Relaxed surfaces of CaZrO3 (R3c)

Miller indices refer to the conventional cell with roughly a = 5.7 Å, c = 14.4 Å. A slab's termination, or an adsorbate's site, needn't be the most stable one. Unless it was free, the lattice is the bulk crystal's, which may come from another functional.

A (01-12) slab (6 Ca, 18 O and 6 Zr atoms), relaxed in r2SCAN with the first 10 atoms held:
30
Lattice="5.6532 0 0 0 5.7928 0 0 0 25.4431" pbc="T T F"
O 5.093 0.142 11.555
O 3.386 3.038 11.555
Ca 2.827 0.645 11.81
Ca 0 3.541 11.81
O 1.196 1.993 13.087
O 1.631 4.89 13.087
Zr 0 0.421 13.633
Zr 2.827 3.317 13.633
O 3.898 1.447 13.888
O 4.582 4.343 13.888
O 2.21 2.814 7.602
O 0.616 5.711 7.602
Ca 2.732 0.6 7.803
Ca 0.094 3.497 7.803
O 4.497 1.915 9.011
O 3.983 4.812 9.011
Zr 0.022 0.31 9.47
Zr 2.805 3.206 9.47
O 1.791 1.272 9.912
O 1.035 4.168 9.912
O 0.592 0.274 15.684
O 2.235 3.171 15.684
Ca 2.913 0.666 15.849
Ca 5.566 3.562 15.849
O 4.404 2.013 17.225
O 4.075 4.909 17.225
Zr 0.108 0.462 17.581
Zr 2.719 3.358 17.581
O 1.691 1.611 17.989
O 1.135 4.507 17.989

A (10-14) slab (24 Ca, 72 O and 24 Zr atoms), relaxed in r2SCAN with the first 48 atoms held:
120
Lattice="9.8729 0 0 0.1619 13.904 0 0 0 26.5989" pbc="T T F"
Ca 1.835 1.281 11.709
Ca 5.153 3.599 11.709
Ca 8.471 5.916 11.709
Ca 1.916 8.233 11.709
Ca 5.234 10.551 11.709
Ca 8.552 12.868 11.709
Zr 4.941 0.003 11.995
Zr 8.258 2.32 11.995
Zr 1.704 4.638 11.995
Zr 5.021 6.955 11.995
Zr 8.339 9.272 11.995
Zr 1.784 11.59 11.995
O 6.868 0.666 12.203
O 9.545 3.902 12.203
O 3.631 5.301 12.203
O 6.308 8.536 12.203
O 0.394 9.936 12.203
O 3.071 13.171 12.203
O 2.153 2.962 13.299
O 6.84 3.319 13.299
O 8.789 7.597 13.299
O 3.603 7.954 13.299
O 5.552 12.232 13.299
O 0.366 12.588 13.299
O 4.484 0.99 13.873
O 9.029 1.552 13.873
O 1.247 5.625 13.873
O 5.792 6.186 13.873
O 7.883 10.26 13.873
O 2.555 10.821 13.873
Ca 6.69 1.225 14.604
Ca 0.135 3.542 14.604
Ca 3.453 5.86 14.604
Ca 6.771 8.177 14.604
Ca 0.216 10.494 14.604
Ca 3.534 12.812 14.604
Zr 3.241 2.264 14.889
Zr 6.559 4.581 14.889
Zr 9.877 6.898 14.889
Zr 3.322 9.216 14.889
Zr 6.64 11.533 14.889
Zr 9.958 13.85 14.889
O 1.851 0.61 15.097
O 4.528 3.845 15.097
O 8.487 5.244 15.097
O 1.291 8.48 15.097
O 5.25 9.879 15.097
O 7.926 13.114 15.097
O 7.304 3.641 7.678
O 9.259 7.973 7.671
O 9.267 1.547 8.05
Ca 9.529 3.789 8.099
Ca 0.357 9.942 8.106
O 8.07 10.547 8.088
O 2.619 10.921 8.146
O 1.365 5.447 8.152
O 4.62 0.968 8.27
O 5.722 6.477 8.274
Ca 6.92 1.601 8.501
Ca 7.191 8.292 8.501
Ca 3.5 5.94 8.949
Ca 3.598 12.927 8.857
Zr 6.6 4.872 9.02
Zr 0.25 6.836 9.01
O 5.445 10.071 9.143
Zr 3.504 2.258 9.244
O 1.734 8.39 9.164
Zr 3.457 9.511 9.212
Zr 6.964 11.576 9.241
Zr 9.869 0.192 9.259
O 1.995 0.703 9.269
O 4.619 3.941 9.257
O 8.041 13.313 9.309
O 8.564 5.488 9.354
O 7.149 2.951 10.446
O 3.971 7.713 10.43
O 8.657 8.105 10.428
O 0.733 12.298 10.4
O 5.302 12.63 10.388
O 2.053 3.316 10.46
O 9.539 0.998 11.049
O 4.148 1.62 11.038
O 0.975 6.273 11.045
O 3.083 10.334 10.997
O 7.522 10.949 11.047
O 6.238 5.615 11.09
O 7.223 2.878 16.073
O 1.813 3.418 16.146
O 4.035 7.529 16.093
O 8.473 7.996 16.092
O 0.566 12.153 16.122
O 5.275 12.658 16.106
O 3.975 1.509 16.794
O 2.824 10.192 16.779
O 9.402 0.965 16.867
O 7.366 10.68 16.869
O 6.101 5.294 16.964
O 0.629 6.263 16.976
Ca 8.235 5.847 17.444
Ca 4.537 3.552 17.544
Ca 1.963 8.155 17.546
Ca 1.796 1.116 17.603
Zr 8.139 2.227 17.621
Zr 8.262 9.133 17.651
Ca 4.917 10.401 17.693
Zr 1.494 4.427 17.819
Zr 4.861 6.931 17.796
Zr 1.405 11.575 17.801
Zr 4.973 13.643 17.787
Ca 8.084 12.776 17.851
O 3.339 5.525 17.996
O 3.011 12.966 18.005
O 0.276 9.644 18.097
O 6.646 0.988 18.161
O 9.277 3.859 18.169
O 6.905 7.774 18.292
O 4.049 8.426 18.682
O 5.887 12.241 18.737
O 2.373 2.995 18.763
O 10.006 12.5 18.871
